Relaxed surfaces of NHf2 (P42/mnm)

Miller indices refer to the conventional cell with roughly a = 5.3 Å, c = 3.2 Å. A slab's termination, or an adsorbate's site, needn't be the most stable one. Unless it was free, the lattice is the bulk crystal's, which may come from another functional.

A (111) slab (40 Hf and 20 N atoms), relaxed in r2SCAN with the first 18 atoms held:
60
Lattice="6.2382 0 0 2.8523 12.0081 0 0 0 27.3007" pbc="T T F"
Hf 5.888 0.265 11.413
Hf 4.195 6.269 11.413
N 2.852 2.563 12.42
N 7.398 8.567 12.42
Hf 6.055 4.861 13.427
Hf 4.362 10.865 13.427
N 5.971 0.202 13.65
Hf 1.076 1.975 13.65
Hf 2.936 4.433 13.65
N 4.278 6.206 13.65
Hf 5.621 7.979 13.65
Hf 7.481 10.437 13.65
Hf 4.195 1.547 13.874
Hf 2.502 7.551 13.874
N 1.159 3.845 14.88
N 5.705 9.849 14.88
Hf 6.055 0.139 15.887
Hf 4.362 6.143 15.887
N 6.222 0.031 7.946
Hf 3.162 2.308 8.61
N 1.444 3.606 8.555
Hf 7.728 8.228 8.615
N 6.033 9.582 8.553
Hf 6.288 1.911 8.748
Hf 2.75 5.374 8.848
Hf 4.637 7.869 8.813
Hf 7.318 11.381 8.772
Hf 4.275 10.939 8.886
Hf 5.93 4.999 8.989
N 4.555 1.259 9.928
N 2.851 7.269 9.97
Hf 1.526 3.567 10.983
Hf 6.057 9.542 10.967
Hf 2.931 9.163 11.143
N 4.26 10.945 11.115
Hf 2.772 0.673 11.165
Hf 4.638 3.144 11.175
N 5.956 4.925 11.184
Hf 7.326 6.671 11.196
Hf 7.469 5.741 16.104
N 2.601 7.487 16.116
Hf 3.919 9.268 16.126
Hf 5.785 11.739 16.136
N 4.297 1.467 16.185
Hf 5.626 3.249 16.158
Hf 2.5 2.87 16.333
Hf 7.031 8.845 16.318
N 5.706 5.143 17.33
N 4.002 11.153 17.372
Hf 2.627 7.413 18.311
Hf 4.282 1.473 18.414
Hf 1.239 1.031 18.529
Hf 3.92 4.543 18.488
Hf 5.807 7.038 18.453
Hf 8.507 10.501 18.553
N 2.524 2.83 18.747
Hf 7.067 4.184 18.685
N 7.113 8.806 18.746
Hf 5.395 10.104 18.69
N 5.721 0.373 19.355

A (111) slab (20 Hf and 10 N atoms), relaxed in r2SCAN with the first 12 atoms held:
30
Lattice="6.2382 0 0 1.6929 6.0041 0 0 0 26.2939" pbc="T T F"
N 2.852 2.159 11.413
Hf 7.748 5.865 12.42
Hf 2.936 0.29 12.644
Hf 1.076 2.747 12.644
N 5.971 4.521 12.644
Hf 4.195 3.176 12.867
N 1.159 0.878 13.874
Hf 6.055 4.584 14.88
Hf 5.621 1.465 15.104
N 4.278 3.239 15.104
Hf 2.936 5.012 15.104
Hf 2.502 1.894 15.327
N 1.458 1.103 7.555
Hf 3.199 2.422 7.6
Hf 6.327 2.823 7.808
Hf 4.434 5.323 7.808
Hf 7.614 5.764 7.985
N 4.538 3.435 8.956
Hf 1.523 1.153 9.97
Hf 4.638 1.573 10.169
Hf 2.773 4.037 10.169
N 7.649 5.79 10.176
Hf 5.885 4.455 10.39
N 7.38 5.587 16.35
Hf 4.324 3.274 17.384
Hf 3.923 0.192 17.516
Hf 1.25 3.723 17.516
Hf 0.821 0.621 17.669
N 2.532 1.916 17.72
N 5.739 4.345 18.382

A (110) slab (16 Hf and 8 N atoms), relaxed in r2SCAN with the first 10 atoms held:
24
Lattice="3.2497 0 0 0 7.5305 0 0 0 29.3774" pbc="T T F"
N 0 0 12.806
Hf 1.625 1.541 12.806
N 1.625 3.765 12.806
Hf 1.625 5.99 12.806
Hf 0 3.765 14.347
Hf 0 0 15.03
N 1.625 0 16.571
Hf 1.625 2.224 16.571
N 0 3.765 16.571
Hf 1.625 5.306 16.571
Hf 0 0 7.656
Hf 1.625 2.258 9.024
N 0 3.765 8.97
Hf 1.625 5.273 9.024
N 1.625 0 9.069
Hf 0 0 10.592
Hf 0 3.765 11.276
Hf 0 0 18.101
Hf 0 3.765 18.786
N 1.625 3.765 20.308
N 0 0 20.408
Hf 1.625 1.508 20.354
Hf 1.625 6.023 20.354
Hf 0 3.765 21.722

A (210) slab (20 Hf and 10 N atoms), relaxed in r2SCAN with the first 10 atoms held:
30
Lattice="3.2497 0 0 0 11.9067 0 0 0 26.2033" pbc="T T F"
N 1.625 1.191 11.559
Hf 1.625 3.301 12.263
Hf 0 8.822 12.479
N 0 4.763 12.75
Hf 0 0.703 13.021
Hf 1.625 6.224 13.237
N 1.625 8.335 13.941
Hf 1.625 10.445 14.644
Hf 0 4.059 14.86
N 0 0 15.131
Hf 1.625 0.689 7.757
N 0 2.136 7.843
Hf 0 6.416 7.811
Hf 0 9.869 8.219
Hf 1.625 3.714 8.289
N 1.625 5.863 9.106
Hf 1.625 7.967 9.965
Hf 0 1.765 10.127
N 0 9.51 10.362
Hf 0 5.333 10.58
Hf 1.625 11 10.724
Hf 0 7.764 15.359
Hf 1.625 1.527 15.464
N 1.625 3.585 16.347
Hf 1.625 5.706 17.13
Hf 0 11.594 17.383
Hf 0 3.018 17.644
N 0 7.257 17.661
Hf 1.625 8.673 17.774
N 1.625 10.663 18.17

A (101) slab (20 Hf and 10 N atoms), relaxed in r2SCAN with the first 10 atoms held:
30
Lattice="5.3248 0 0 0 6.2382 0 0 0 27.7345" pbc="T T F"
Hf 1.573 2.043 11.913
Hf 1.09 5.162 11.913
Hf 3.752 0.183 13.048
Hf 4.235 3.302 13.048
N 2.662 1.96 13.867
N 0 5.079 13.867
Hf 1.09 0.617 14.687
Hf 1.573 3.736 14.687
Hf 3.752 1.876 15.822
Hf 4.235 4.995 15.822
Hf 3.702 2.843 7.74
Hf 4.285 5.962 7.74
N 0.024 1.609 8.261
N 2.638 4.728 8.261
Hf 1.682 0.401 9.091
Hf 0.981 3.52 9.091
Hf 4.275 1.518 10.326
Hf 3.712 4.637 10.326
N 2.651 0.258 11.097
N 0.011 3.377 11.097
N 5.313 0.542 16.638
N 2.674 3.661 16.638
Hf 1.05 2.402 17.409
Hf 1.613 5.521 17.409
Hf 4.344 0.399 18.643
Hf 3.643 3.518 18.643
N 5.301 2.31 19.473
N 2.687 5.429 19.473
Hf 1.623 1.076 19.994
Hf 1.04 4.195 19.994

A (211) slab (24 Hf and 12 N atoms), relaxed in r2SCAN with the first 12 atoms held:
36
Lattice="6.2382 0 0 2.8523 7.6898 0 0 0 25.7389" pbc="T T F"
Hf 5.621 5.841 11.342
Hf 2.502 5.506 11.69
N 2.852 0.315 11.909
N 4.278 4.16 11.909
Hf 6.055 2.815 12.128
Hf 2.936 2.48 12.476
Hf 1.076 0.152 13.262
Hf 7.047 7.507 13.611
N 1.159 2.317 13.83
N 2.586 6.162 13.83
Hf 4.362 4.816 14.049
Hf 7.481 4.481 14.397
Hf 2.652 2.079 7.553
Hf 5.887 1.352 7.946
N 1.431 0.147 7.987
N 2.763 4.02 8.178
Hf 6.13 6.749 8.355
Hf 3.008 6.119 8.689
Hf 7.294 3.846 9.45
Hf 4.185 3.484 9.773
N 7.428 6.01 9.948
N 5.952 2.141 9.961
Hf 1.564 0.831 10.225
Hf 4.678 0.455 10.612
Hf 5.572 2.177 15.127
Hf 2.448 1.801 15.514
N 4.298 0.491 15.777
N 5.674 4.312 15.79
Hf 2.679 6.838 15.966
Hf 5.808 6.476 16.289
Hf 3.856 4.203 17.05
Hf 6.972 3.573 17.384
N 4.101 6.302 17.56
Hf 4.363 1.28 17.793
N 2.581 2.485 17.752
Hf 1.36 0.552 18.186
